Relaxed surfaces of Co2ZnO4 (P2/m)

Miller indices refer to the conventional cell with roughly a = 5.0 Å, b = 2.9 Å, c = 4.8 Å, beta = 110.2°. A slab's termination, or an adsorbate's site, needn't be the most stable one. Unless it was free, the lattice is the bulk crystal's, which may come from another functional.

A (10-2) slab (20 Co, 40 O and 10 Zn atoms), relaxed in r2SCAN:
70
Lattice="5.6962 0 0 0 9.591 0 0 0 26.1503" pbc="T T F"
O 0.145 6.013 7.5
O 2.703 6.013 7.5
Co 1.424 7.163 7.475
O 1.424 1.127 7.751
O 4.272 1.113 7.756
Co 2.863 0.006 8.154
Co 5.682 0.006 8.154
Zn 1.424 4.616 8.196
Zn 4.272 6.414 8.552
O 1.424 8.419 8.689
O 4.272 8.407 8.705
O 0.068 3.205 8.977
O 2.78 3.205 8.977
Co 1.424 1.997 9.449
Co 4.272 2.057 9.389
O -0.001 0.737 9.844
O 2.849 0.737 9.844
O 1.424 5.291 10.194
O 4.272 5.331 10.192
Co 0.005 4.123 10.612
Co 2.843 4.123 10.612
Zn 1.424 8.887 10.676
Zn 4.272 8.959 10.656
O 1.424 2.976 11.143
O 4.272 2.971 11.094
O 0.005 7.408 11.394
O 2.843 7.408 11.394
Co 1.424 6.169 11.87
Co 4.272 6.177 11.877
O 2.855 4.944 12.32
O 5.689 4.944 12.32
O 1.424 9.409 12.579
O 4.272 9.409 12.581
Zn 4.272 3.438 13.054
Zn 1.424 3.487 13.096
Co 0 8.258 13.075
Co 2.848 8.258 13.075
O 1.424 7.107 13.57
O 4.272 7.107 13.571
O 0.007 1.98 13.83
O 2.841 1.98 13.83
Co 1.424 0.748 14.273
Co 4.272 0.756 14.281
O 2.853 9.107 14.757
O 5.691 9.107 14.757
O 4.272 3.949 15.007
O 1.424 3.954 15.056
Co 2.853 2.802 15.539
Co 5.691 2.802 15.539
Zn 1.424 7.557 15.494
Zn 4.272 7.629 15.474
O 1.424 1.593 15.959
O 4.272 1.633 15.957
O 0.001 6.187 16.306
O 2.848 6.187 16.306
Co 4.272 4.927 16.701
Co 1.424 4.867 16.761
O 2.916 3.72 17.174
O 5.628 3.72 17.174
O 1.424 8.109 17.445
O 4.272 8.096 17.461
Zn 1.424 0.511 17.598
Zn 4.272 2.309 17.954
Co 0.015 6.919 17.996
Co 2.834 6.919 17.996
O 1.424 5.812 18.394
O 4.272 5.798 18.399
O 2.993 0.912 18.65
O 5.551 0.912 18.65
Co 4.272 9.352 18.675
